Relaxed crystal structures

SrPbW2O8 (I-4), relaxed in r2SCAN:
{"group": "I-4", "cell": {"a": 5.458, "c": 11.982}, "sites": [["W", "2a", 0, 0, 0], ["W", "2d", 0, 0.5, 0.75], ["Sr", "2b", 0, 0, 0.5], ["Pb", "2c", 0, 0.5, 0.25], ["O", "8g", 0.1432, 0.767, 0.0819], ["O", "8g", 0.8612, 0.7338, 0.6669]]}

CaPbW2O8 (I-4), relaxed in r2SCAN:
{"group": "I-4", "cell": {"a": 5.371, "c": 11.701}, "sites": [["W", "2a", 0, 0, 0], ["W", "2d", 0, 0.5, 0.75], ["Ca", "2b", 0, 0, 0.5], ["Pb", "2c", 0, 0.5, 0.25], ["O", "8g", 0.1556, 0.7662, 0.0818], ["O", "8g", 0.8629, 0.7389, 0.6639]]}

Al2WO6 (P42/mnm), relaxed in HSEsol:
{"group": "P4_2/mnm", "cell": {"a": 4.454, "c": 8.545}, "sites": [["W", "2a", 0, 0, 0], ["Al", "4e", 0, 0, 0.3359], ["O", "4f", 0.3043, 0.3043, 0], ["O", "8j", 0.3019, 0.3019, 0.3342]]}
